Relaxed crystal structures

ScGaO3 (Pna21), relaxed in r2SCAN:
{"group": "Pna2_1", "cell": {"a": 5.208, "b": 8.943, "c": 9.704}, "sites": [["Sc", "4a", 0.1875, 0.0493, 0], ["Ga", "4a", 0.1658, 0.3469, 0.214], ["Sc", "4a", 0.2041, 0.6564, 0.0166], ["Ga", "4a", 0.2114, 0.3537, 0.785], ["O", "4a", -0.0082, 0.1807, 0.1462], ["O", "4a", 0.013, 0.4915, 0.6438], ["O", "4a", 0.0454, 0.8404, 0.1278], ["O", "4a", 0.1413, -0.0031, 0.3989], ["O", "4a", 0.119, 0.6813, 0.3655], ["O", "4a", 0.1427, 0.3448, 0.4031]]}

ScGaO3 (Pbcn), relaxed in r2SCAN:
{"group": "Pbcn", "cell": {"a": 9.709, "b": 9.124, "c": 5.197}, "sites": [["Sc", "4c", 0, 0.7939, 0.25], ["Sc", "4c", 0, 0.4043, 0.25], ["Ga", "8d", 0.2065, 0.0968, 0.2208], ["O", "8d", 0.139, 0.9285, 0.0521], ["O", "8d", 0.1171, 0.2504, 0.0684], ["O", "8d", 0.1125, 0.593, 0.0983]]}

Ga2O3 (Cmc21), relaxed in r2SCAN:
{"group": "Cmc2_1", "cell": {"a": 9.959, "b": 5.67, "c": 5.073}, "sites": [["Ga", "8b", 0.1636, 0.1655, 0.3], ["O", "8b", 0.2132, 0.125, 0.6492], ["O", "4a", 0, 0.242, 0.1969]]}

LaYGa2O6 (R3), relaxed in r2SCAN:
{"group": "R3", "cell": {"a": 5.472, "c": 13.301}, "sites": [["La", "3a", 0, 0, 0.265], ["Y", "3a", 0, 0, 0.7799], ["Ga", "3a", 0, 0, 0.0136], ["Ga", "3a", 0, 0, 0.5117], ["O", "9b", 0.5714, 0.0105, 0.2547], ["O", "9b", 0.4113, 0.0013, 0.7588]]}

La3YGa4O12 (R3c), relaxed in r2SCAN:
{"group": "R3c", "cell": {"a": 11.011, "c": 13.296}, "sites": [["Y", "6a", 0, 0, 0.2704], ["La", "18b", 0.4998, -0.001, 0.2545], ["Ga", "6a", 0, 0, 0.0064], ["Ga", "18b", 0.5004, 0.001, 0.0034], ["O", "18b", 0.2093, 0.0014, 0.2536], ["O", "18b", 0.7157, -0.0001, 0.2528], ["O", "18b", 0.2163, 0.4966, 0.2499], ["O", "18b", 0.7159, 0.4961, 0.2489]]}

La2YGa3O9 (P3c1), relaxed in r2SCAN:
{"group": "P3c1", "cell": {"a": 5.495, "c": 13.239}, "sites": [["Y", "2a", 0, 0, 0.2715], ["La", "2b", "1/3", "2/3", 0.9286], ["La", "2c", "2/3", "1/3", 0.5975], ["Ga", "2a", 0, 0, 0.0138], ["Ga", "2b", "1/3", "2/3", 0.679], ["Ga", "2c", "2/3", "1/3", 0.3435], ["O", "6d", 0.5882, 0.0001, 0.2607], ["O", "6d", 0.9002, 0.6731, 0.9239], ["O", "6d", 0.2332, 0.3344, 0.5945]]}

La4Ga6O15 (Cm), relaxed in r2SCAN:
{"group": "Cm", "cell": {"a": 11.194, "b": 11.513, "c": 5.232, "beta": 90.07}, "sites": [["La", "2a", 0.338, 0, 0.51], ["La", "2a", 0.6677, 0, 0.5523], ["La", "4b", 0.0071, 0.1633, 0.5067], ["Ga", "4b", 0.245, 0.2489, 0.0039], ["Ga", "2a", 0.1719, 0, 0.9723], ["Ga", "2a", 0.8687, 0, 0.9905], ["Ga", "4b", -0.015, 0.3714, 0.0399], ["O", "2a", 0.5695, 0, 0.1674], ["O", "2a", 0.0129, 0, 0.8298], ["O", "2a", 0.1372, 0, 0.3158], ["O", "2a", 0.8665, 0, 0.3349], ["O", "4b", 0.006, 0.3625, 0.6889], ["O", "4b", 0.204, 0.1354, 0.7656], ["O", "4b", 0.7988, 0.1251, 0.8164], ["O", "4b", 0.869, 0.2863, 0.2254], ["O", "4b", 0.1087, 0.2716, 0.1858], ["O", "2a", 0.3554, 0, 0.0205]]}

La5Y2Ga7O21 (R3), relaxed in r2SCAN:
{"group": "R3", "cell": {"a": 14.55, "c": 13.298}, "sites": [["Y", "3a", 0, 0, 0.2653], ["Y", "9b", 0.2845, 0.859, 0.2686], ["La", "9b", 0.7148, 0.1452, 0.253], ["La", "3a", 0, 0, 0.7513], ["La", "9b", 0.2877, 0.8574, 0.7554], ["La", "9b", 0.7114, 0.1419, 0.7533], ["Ga", "3a", 0, 0, 0.0052], ["Ga", "9b", 0.2876, 0.8569, 0.003], ["Ga", "9b", 0.7139, 0.1437, 0.0006], ["Ga", "3a", 0, 0, 0.5037], ["Ga", "9b", 0.2851, 0.8594, 0.5031], ["Ga", "9b", 0.7148, 0.1437, 0.5029], ["O", "9b", 0.8812, 0.0593, 0.2522], ["O", "9b", 0.1661, 0.9158, 0.2508], ["O", "9b", 0.027, 0.4898, 0.249], ["O", "9b", 0.4544, 0.7705, 0.2514], ["O", "9b", 0.5862, 0.2046, 0.2523], ["O", "9b", 0.7352, 0.6368, 0.2476], ["O", "9b", 0.3062, 0.3476, 0.2512], ["O", "9b", 0.1265, 0.9412, 0.7461], ["O", "9b", 0.412, 0.7952, 0.7517], ["O", "9b", 0.2662, 0.3656, 0.7517], ["O", "9b", 0.7, 0.657, 0.7439], ["O", "9b", 0.8402, 0.0819, 0.7508], ["O", "9b", 0.9829, 0.5083, 0.7493], ["O", "9b", 0.555, 0.2291, 0.7457]]}

LaYGa2O6 (Pmn21), relaxed in r2SCAN:
{"group": "Pmn2_1", "cell": {"a": 7.676, "b": 5.529, "c": 5.398}, "sites": [["La", "2a", 0, 0.7838, 0.99], ["Y", "2a", 0, 0.3104, 0.5135], ["Ga", "4b", 0.749, 0.7551, 0.4975], ["O", "2a", 0, 0.2313, 0.1003], ["O", "2a", 0, 0.7205, 0.4253], ["O", "4b", 0.8011, 0.0506, 0.6949], ["O", "4b", 0.7924, 0.5311, 0.7784]]}
